Relaxed point defects in SrPtIn2 (Cmcm)

Each is one defect in a periodic cell, named by the atoms that it adds and removes. Nearby atoms may have rearranged, and its site needn't be the most stable one. Unless it was free, the lattice is the bulk crystal's, which may come from another functional.

One Sr vacancy (In24Pt12Sr11), relaxed in r2SCAN+rVV10:
47
Lattice="0 10.9171 0 6.7327 -5.4586 7.8702 0 -21.8342 -15.7404" pbc="T T T"
In 0 -18.245 -15.262
Pt 0 -13.282 -13.773
In 2.229 -12.512 -12.255
In 0 -7.328 -12.284
In 2.208 -20.24 -11.429
In 0 -14.689 -11.382
Sr 2.227 -17.066 -9.862
Sr 0 -11.576 -9.88
Sr 4.505 -22.524 -9.813
Pt 4.484 -19.433 -9.827
Pt 2.248 -13.975 -9.848
Pt 0 -8.542 -9.809
In 2.259 -9.257 -8.298
In 0 -3.795 -8.304
In 4.525 -14.782 -8.246
In 2.228 -12.565 -7.456
In 4.504 -17.971 -7.421
In 0 -7.101 -7.434
Pt 4.428 -13.294 -5.903
Sr 4.528 -10.236 -5.903
Pt 2.251 -7.845 -5.903
Sr 2.24 -4.768 -5.903
Pt 0 -2.383 -5.903
Sr 0 0.694 -5.903
In 4.504 -7.054 -4.385
In 0 3.817 -4.371
In 2.228 -1.648 -4.349
In 4.525 -14.782 -3.559
In 2.259 -9.257 -3.508
In 0 -3.795 -3.501
Sr 4.505 -11.607 -1.992
Pt 4.484 -8.516 -1.978
Pt 2.248 -3.058 -1.957
Pt 0 2.375 -1.996
Sr 2.227 -6.149 -1.943
Sr 0 -0.659 -1.925
In 4.474 -3.799 -0.427
In 2.208 1.594 -0.376
In 0 7.145 -0.423
In 4.505 -7.106 0.414
In 2.229 -1.595 0.449
Pt 4.482 -2.386 1.968
Sr 4.492 0.69 1.968
Pt 2.305 3.082 1.968
Sr 2.204 6.139 1.968
In 4.505 3.811 3.521
In 4.474 -3.799 4.363

One Pt vacancy (In24Pt11Sr12), relaxed in r2SCAN+rVV10:
47
Lattice="0 10.9171 0 6.7327 -5.4586 7.8702 0 -21.8342 -15.7404" pbc="T T T"
In 0 -18.081 -15.294
Sr 0 -10.395 -13.773
In 0 -7.164 -12.252
In 2.272 -12.563 -12.214
In 2.241 -20.201 -11.386
In 0 -14.601 -11.388
Pt 4.469 -19.429 -9.853
Sr 2.208 -17.041 -9.874
Sr 4.524 -22.499 -9.802
Pt 2.263 -13.971 -9.823
Sr 0 -11.582 -9.794
Pt 0 -8.516 -9.837
In 4.492 -14.742 -8.29
In 2.236 -9.26 -8.304
In 0 -3.803 -8.295
In 4.461 -18.022 -7.462
In 2.252 -12.555 -7.435
In 0 -7.097 -7.44
Pt 4.485 -13.331 -5.903
Sr 4.521 -10.238 -5.903
Pt 2.253 -7.866 -5.903
Sr 2.238 -4.78 -5.903
Pt 0 -2.389 -5.903
Sr 0 0.691 -5.903
In 2.252 -1.638 -4.37
In 0 3.82 -4.365
In 4.461 -7.104 -4.344
In 4.492 -14.742 -3.516
In 2.236 -9.26 -3.501
In 0 -3.803 -3.51
Sr 4.524 -11.582 -2.003
Pt 4.469 -8.512 -1.952
Pt 2.263 -3.054 -1.983
Sr 0 -0.665 -2.012
Pt 0 2.401 -1.969
Sr 2.208 -6.124 -1.932
In 4.497 -3.801 -0.434
In 2.241 1.633 -0.419
In 0 7.234 -0.417
In 4.481 -7.096 0.435
In 2.272 -1.646 0.409
Pt 4.48 -2.407 1.968
Sr 4.495 0.679 1.968
Pt 2.248 3.045 1.968
Sr 2.211 6.138 1.968
In 4.481 3.821 3.5
In 4.497 -3.801 4.369

One In vacancy (In23Pt12Sr12), relaxed in r2SCAN+rVV10:
47
Lattice="0 10.9171 0 6.7327 -5.4586 7.8702 0 -21.8342 -15.7404" pbc="T T T"
Pt 0 -13.257 -13.75
Sr 0 -10.171 -13.832
In 0 -7.202 -12.351
In 2.256 -12.533 -12.221
In 0 -14.695 -11.369
In 2.245 -20.241 -11.345
Sr 2.224 -17.064 -9.865
Sr 4.608 -22.545 -9.752
Pt 4.479 -19.441 -9.841
Pt 2.252 -13.974 -9.834
Sr 0 -11.592 -9.847
Pt 0 -8.534 -9.832
In 4.545 -14.662 -8.275
In 2.257 -9.269 -8.286
In 0 -3.81 -8.295
In 2.237 -12.557 -7.454
In 0 -7.1 -7.454
In 4.48 -17.993 -7.449
Sr 4.549 -10.271 -5.917
Pt 2.254 -7.85 -5.915
Sr 2.254 -4.77 -5.898
Pt 0 -2.378 -5.905
Sr 0 0.699 -5.911
Pt 4.381 -13.348 -5.842
In 4.477 -7.074 -4.351
In 0 3.811 -4.388
In 2.207 -1.619 -4.34
In 4.488 -14.782 -3.475
In 2.289 -9.244 -3.533
In 0 -3.799 -3.504
Sr 4.508 -11.605 -1.995
Pt 4.481 -8.516 -1.963
Pt 2.254 -3.066 -1.971
Sr 0 -0.646 -1.958
Pt 0 2.304 -2.038
Sr 2.124 -6.169 -1.882
In 4.476 -3.81 -0.416
In 2.188 1.714 -0.405
In 0 7.199 -0.413
In 4.495 -7.099 0.416
In 2.253 -1.617 0.421
Pt 4.478 -2.391 1.955
Sr 4.479 0.689 1.972
Pt 2.352 3.027 2.029
Sr 2.184 6.105 1.953
In 4.526 3.84 3.53
In 4.443 -3.785 4.337
